Relaxed structures: Pm-3m PdCu3(111) on Pnma Cr3C(010)

2 cells of PdCu3(111) on 2 of Cr3C(010), with [10-1] along [100]; the film is strained by +0.1% and −0.4% in the plane and +0.3% along its normal. The learned potential PET-MAD placed the film on the substrate, for up to three pairs of terminations. DFT then relaxed up to 6 Å on each side of the interface, with the rest of the substrate held and the rest of the film rigid, and the same atoms of each slab alone.

The interface (16 C, 48 Cr, 36 Cu and 12 Pd atoms), relaxed in r2SCAN+rVV10:
112
Lattice="0 5.187 0 -8.9398 0 0 0 0 38.4" pbc="T T F"
C -6.895 0.693 7.219
C -2.425 0.693 7.219
Cr -6.059 2.507 7.194
Cr -1.589 2.507 7.194
C -8.753 3.287 7.218
C -4.283 3.287 7.218
Cr -5.119 5.1 7.19
Cr -0.649 5.1 7.19
Cr -8.255 1.655 8.208
Cr -3.785 1.655 8.208
Cr -7.392 4.248 8.207
Cr -2.922 4.248 8.207
Cr -5.992 0.909 9.086
Cr -1.522 0.909 9.086
Cr -5.18 3.505 9.089
Cr -0.711 3.505 9.089
Cr -8.232 0.158 10.287
Cr -3.762 0.158 10.287
C -4.761 1.926 10.323
C -0.291 1.926 10.323
Cr -7.412 2.753 10.285
Cr -2.942 2.753 10.285
C -6.411 4.521 10.325
C -1.941 4.521 10.325
Cr -5.991 0.904 11.592
Cr -1.521 0.904 11.592
Cr -5.184 3.497 11.592
Cr -0.714 3.497 11.592
Cr -8.226 1.69 12.318
Cr -3.756 1.69 12.318
Cr -7.419 4.283 12.318
Cr -2.949 4.283 12.318
C -7.023 0.654 13.595
C -2.553 0.654 13.595
Cr -6.016 2.464 13.595
Cr -1.546 2.464 13.595
C -8.622 3.247 13.595
C -4.152 3.247 13.595
Cr -5.159 5.058 13.595
Cr -0.689 5.058 13.595
Cr -8.242 1.686 14.844
Cr -3.773 1.682 14.846
Cr -7.4 4.281 14.846
Cr -2.933 4.279 14.847
Cr -5.989 0.923 15.626
Cr -1.525 0.925 15.621
Cr -5.175 3.518 15.624
Cr -0.711 3.516 15.619
Cr -3.762 0.146 16.894
Cr -8.238 0.163 16.863
C -4.763 1.937 16.854
C -0.325 1.947 16.887
Cr -2.916 2.742 16.874
Cr -7.413 2.756 16.857
C -6.386 4.541 16.877
C -1.916 4.538 16.863
Cr -5.927 0.904 18.163
Cr -1.444 0.851 18.182
Cr -5.259 3.439 18.159
Cr -0.767 3.489 18.162
Cr -7.922 1.911 18.789
Cr -3.469 1.896 18.784
Cr -7.678 4.491 18.761
Cr -3.235 4.462 18.811
Cu -5.579 2.083 20.47
Pd -1.07 2.084 20.498
Pd -5.465 4.68 20.476
Cu -0.993 4.671 20.462
Cu -7.735 0.684 20.874
Cu -3.219 0.703 20.88
Cu -3.324 3.242 20.904
Cu -7.752 3.322 20.882
Cu -4.787 0.732 22.781
Cu -0.332 0.742 22.782
Cu -0.326 3.311 22.801
Cu -4.816 3.351 22.808
Pd -6.993 2.019 22.881
Cu -2.492 2.008 22.878
Cu -6.963 4.619 22.863
Pd -2.518 4.596 22.885
Cu -8.518 2.021 24.938
Pd -4.046 2.025 24.926
Pd -8.515 4.618 24.922
Cu -4.048 4.62 24.937
Cu -6.268 0.719 24.959
Cu -1.801 0.727 24.962
Cu -6.272 3.325 24.962
Cu -1.797 3.309 24.966
Cu -7.772 0.725 27.05
Cu -3.302 0.724 27.049
Cu -5.541 2.021 27.048
Cu -7.772 3.318 27.049
Cu -3.302 3.318 27.05
Cu -1.071 4.614 27.048
Pd -1.067 2.021 27.06
Pd -5.537 4.614 27.06
Cu -4.795 0.734 29.149
Cu -0.325 0.716 29.149
Pd -7.034 2.021 29.148
Cu -2.575 2.021 29.149
Cu -4.795 3.31 29.149
Cu -0.325 3.328 29.149
Cu -7.044 4.614 29.149
Pd -2.564 4.615 29.148
Cu -6.28 0.7 31.218
Cu -1.811 0.75 31.218
Cu -8.559 2.022 31.216
Cu -6.281 3.344 31.218
Cu -1.81 3.293 31.218
Cu -4.089 4.615 31.216
Pd -4.06 2.022 31.271
Pd -8.53 4.615 31.271

The strained slab of Pm-3m PdCu3(111) alone (36 Cu and 12 Pd atoms), relaxed in r2SCAN+rVV10:
48
Lattice="0 5.187 0 -8.9398 0 0 0 0 24" pbc="T T F"
Pd -1.025 2.03 6.735
Pd -5.495 4.624 6.735
Cu -7.745 0.708 6.789
Cu -3.275 0.759 6.789
Cu -5.469 2.03 6.789
Cu -3.276 3.301 6.789
Cu -7.745 3.353 6.789
Cu -0.999 4.624 6.789
Cu -4.761 0.725 8.856
Cu -0.29 0.744 8.856
Pd -6.989 2.032 8.859
Cu -2.51 2.032 8.856
Cu -4.76 3.338 8.856
Cu -0.291 3.318 8.856
Cu -6.98 4.625 8.856
Pd -2.519 4.625 8.859
Pd -4.016 2.031 10.943
Pd -8.486 4.625 10.943
Cu -6.252 0.735 10.956
Cu -1.782 0.735 10.956
Cu -8.488 2.032 10.955
Cu -6.252 3.328 10.956
Cu -1.782 3.329 10.956
Cu -4.018 4.625 10.955
Cu -7.747 0.736 13.044
Cu -3.277 0.736 13.044
Cu -5.516 2.032 13.043
Cu -7.747 3.329 13.044
Cu -3.277 3.33 13.044
Cu -1.046 4.626 13.043
Pd -1.042 2.032 13.054
Pd -5.512 4.626 13.054
Cu -4.77 0.745 15.143
Cu -0.3 0.728 15.144
Pd -7.009 2.033 15.142
Cu -2.55 2.032 15.144
Cu -4.77 3.321 15.144
Cu -0.3 3.339 15.143
Cu -7.019 4.625 15.144
Pd -2.539 4.626 15.142
Cu -6.255 0.711 17.212
Cu -1.786 0.762 17.212
Cu -8.534 2.033 17.21
Cu -1.785 3.304 17.212
Cu -6.256 3.355 17.212
Cu -4.064 4.626 17.21
Pd -4.035 2.033 17.265
Pd -8.505 4.627 17.265

The interface (16 C, 48 Cr, 36 Cu and 12 Pd atoms), relaxed in r2SCAN+rVV10:
112
Lattice="0 5.187 0 -8.9398 0 0 0 0 38.4" pbc="T T F"
Cr -8.333 1.56 7.068
Cr -3.863 1.56 7.068
Cr -7.313 4.159 7.066
Cr -2.843 4.159 7.066
Cr -6.011 2.429 7.971
Cr -1.541 2.429 7.971
Cr -5.166 5.018 7.971
Cr -0.696 5.018 7.971
C -6.934 0.665 8.081
C -2.464 0.665 8.081
C -8.708 3.258 8.079
C -4.238 3.258 8.079
Cr -8.265 1.634 9.284
Cr -3.795 1.634 9.284
Cr -7.385 4.229 9.287
Cr -2.915 4.229 9.287
Cr -6.033 0.919 10.053
Cr -1.563 0.919 10.053
Cr -5.141 3.512 10.053
Cr -0.671 3.512 10.053
Cr -8.252 0.158 11.337
Cr -3.782 0.158 11.337
C -4.789 1.942 11.312
C -0.319 1.942 11.312
Cr -7.394 2.751 11.338
Cr -2.924 2.751 11.338
C -6.383 4.535 11.314
C -1.913 4.535 11.314
Cr -5.991 0.904 12.602
Cr -1.521 0.904 12.602
Cr -5.184 3.497 12.602
Cr -0.714 3.497 12.602
Cr -8.226 1.69 13.328
Cr -3.756 1.69 13.328
Cr -7.419 4.283 13.328
Cr -2.949 4.283 13.328
C -7.026 0.651 14.599
C -2.554 0.653 14.599
Cr -6.016 2.457 14.596
Cr -1.55 2.46 14.601
C -8.616 3.247 14.6
C -4.144 3.244 14.6
Cr -5.154 5.049 14.593
Cr -0.683 5.052 14.6
Cr -8.226 1.691 15.887
Cr -3.756 1.686 15.893
Cr -7.409 4.281 15.894
Cr -2.944 4.284 15.889
Cr -6.005 0.925 16.589
Cr -1.539 0.931 16.604
Cr -5.149 3.519 16.597
Cr -0.684 3.525 16.601
C -4.743 1.917 17.79
C -0.225 1.911 17.787
C -6.405 4.516 17.786
C -2.004 4.503 17.783
Cr -8.177 0.171 18.026
Cr -3.768 0.169 18.023
Cr -7.395 2.766 18.005
Cr -2.976 2.759 18.02
Cr -1.511 0.906 18.942
Cr -0.7 3.526 18.934
Cr -5.993 0.897 18.988
Cr -5.182 3.465 19.007
Cu -3.087 4.059 20.41
Cu -7.992 1.419 20.482
Pd -7.63 4.01 20.516
Pd -3.399 1.49 20.566
Cu -5.291 5.02 21.01
Cu -0.96 5.092 21.028
Cu -5.761 2.332 21.081
Cu -1.138 2.566 21.054
Cu -7.032 0.01 22.829
Cu -2.611 5.124 22.85
Cu -4.755 1.194 23.012
Pd -0.328 1.256 23.027
Cu -2.617 2.506 22.957
Cu -7.132 2.627 22.981
Pd -4.803 3.756 23.025
Cu -0.295 3.853 23.011
Pd -6.322 1.246 25.043
Pd -1.853 3.832 25.045
Cu -1.855 1.225 25.066
Cu -8.555 2.541 25.111
Cu -4.07 2.512 25.11
Cu -6.324 3.848 25.067
Cu -8.536 5.122 25.084
Cu -4.077 5.117 25.081
Cu -7.813 1.234 27.176
Pd -3.339 1.234 27.188
Cu -5.575 2.532 27.178
Cu -1.105 2.531 27.177
Pd -7.809 3.828 27.188
Cu -3.344 3.828 27.176
Cu -5.575 5.125 27.177
Cu -1.105 5.125 27.178
Cu -4.847 1.234 29.277
Pd -0.367 1.235 29.276
Cu -7.067 2.523 29.277
Cu -2.598 2.541 29.277
Pd -4.837 3.828 29.276
Cu -0.377 3.828 29.277
Cu -7.068 5.135 29.277
Cu -2.597 5.117 29.277
Cu -1.892 1.235 31.344
Cu -4.083 2.507 31.346
Cu -8.554 2.557 31.346
Cu -6.362 3.829 31.344
Cu -8.553 5.1 31.346
Cu -4.084 5.151 31.346
Pd -6.333 1.235 31.399
Pd -1.863 3.829 31.399

The interface (16 C, 48 Cr, 36 Cu and 12 Pd atoms), relaxed in r2SCAN+rVV10:
112
Lattice="0 5.187 0 -8.9398 0 0 0 0 38.4" pbc="T T F"
Cr -5.717 0.698 7.132
Cr -1.247 0.698 7.132
Cr -5.431 3.299 7.141
Cr -0.961 3.299 7.141
Cr -8.153 1.71 7.678
Cr -3.683 1.71 7.678
Cr -7.484 4.321 7.676
Cr -3.014 4.321 7.676
Cr -6.021 2.415 8.933
Cr -1.551 2.415 8.933
Cr -5.154 5.006 8.938
Cr -0.684 5.006 8.938
C -7.052 0.623 8.984
C -2.582 0.623 8.984
C -8.583 3.216 8.974
C -4.113 3.216 8.974
Cr -8.278 1.644 10.21
Cr -3.808 1.644 10.21
Cr -7.367 4.236 10.213
Cr -2.897 4.236 10.213
Cr -6.031 0.917 11.002
Cr -1.561 0.917 11.002
Cr -5.142 3.51 11.004
Cr -0.672 3.51 11.004
Cr -8.251 0.129 12.238
Cr -3.781 0.129 12.238
C -4.788 1.94 12.238
C -0.318 1.94 12.238
Cr -7.394 2.723 12.238
Cr -2.924 2.723 12.238
C -6.387 4.533 12.238
C -1.917 4.533 12.238
Cr -5.991 0.904 13.514
Cr -1.521 0.904 13.514
Cr -5.184 3.497 13.514
Cr -0.714 3.497 13.514
Cr -3.804 1.649 14.227
Cr -8.198 1.702 14.225
Cr -7.368 4.238 14.226
Cr -2.976 4.295 14.227
C -7.002 0.631 15.423
C -4.166 3.227 15.433
C -2.58 0.644 15.498
Cr -1.546 2.457 15.48
C -8.588 3.236 15.509
Cr -0.679 5.051 15.473
Cr -5.981 2.402 15.709
Cr -5.189 4.992 15.707
Cr -8.169 1.644 16.74
Cr -3.824 1.7 16.771
Cr -2.973 4.237 16.752
Cr -7.342 4.304 16.773
Cr -1.545 0.919 17.4
Cr -0.657 3.525 17.427
Cr -6.014 0.974 18.146
Cr -5.159 3.579 18.13
C -0.368 1.944 18.548
C -1.822 4.557 18.585
Cr -2.687 2.734 18.702
Cr -8.547 0.116 18.753
Cr -3.614 0.065 18.802
C -4.406 1.873 18.774
Cr -7.534 2.662 18.804
C -6.776 4.479 18.792
Cu -5.492 2.371 20.55
Pd -0.95 2.361 20.641
Pd -5.531 4.946 20.615
Cu -1.202 4.965 20.683
Cu -7.664 1.188 20.891
Cu -3.29 1.265 20.914
Cu -3.306 3.744 20.921
Cu -7.839 3.909 20.919
Cu -4.812 1.154 22.844
Cu -0.294 1.142 22.86
Pd -6.988 2.507 22.886
Cu -2.479 2.477 22.903
Cu -0.339 3.746 22.881
Cu -4.795 3.77 22.866
Cu -6.969 5.087 22.934
Pd -2.548 5.08 22.933
Cu -6.276 1.189 25
Cu -1.796 1.184 25.007
Cu -8.509 2.47 24.978
Pd -4.037 2.472 24.969
Cu -6.266 3.775 25.007
Cu -1.804 3.773 25.009
Pd -8.511 5.063 24.99
Cu -4.055 5.069 24.998
Cu -7.775 1.179 27.097
Cu -3.305 1.178 27.097
Cu -5.543 2.475 27.096
Pd -1.069 2.475 27.108
Cu -7.775 3.772 27.097
Cu -3.305 3.772 27.097
Pd -5.539 5.068 27.108
Cu -1.073 5.068 27.096
Cu -4.798 1.188 29.197
Cu -0.327 1.17 29.197
Pd -7.037 2.475 29.195
Cu -2.577 2.475 29.197
Cu -4.797 3.764 29.197
Cu -0.328 3.782 29.197
Cu -7.047 5.068 29.197
Pd -2.567 5.069 29.195
Cu -6.283 1.154 31.265
Cu -1.814 1.204 31.265
Cu -8.561 2.475 31.263
Pd -4.063 2.476 31.318
Cu -1.813 3.747 31.265
Cu -6.284 3.798 31.265
Pd -8.533 5.069 31.318
Cu -4.091 5.069 31.263
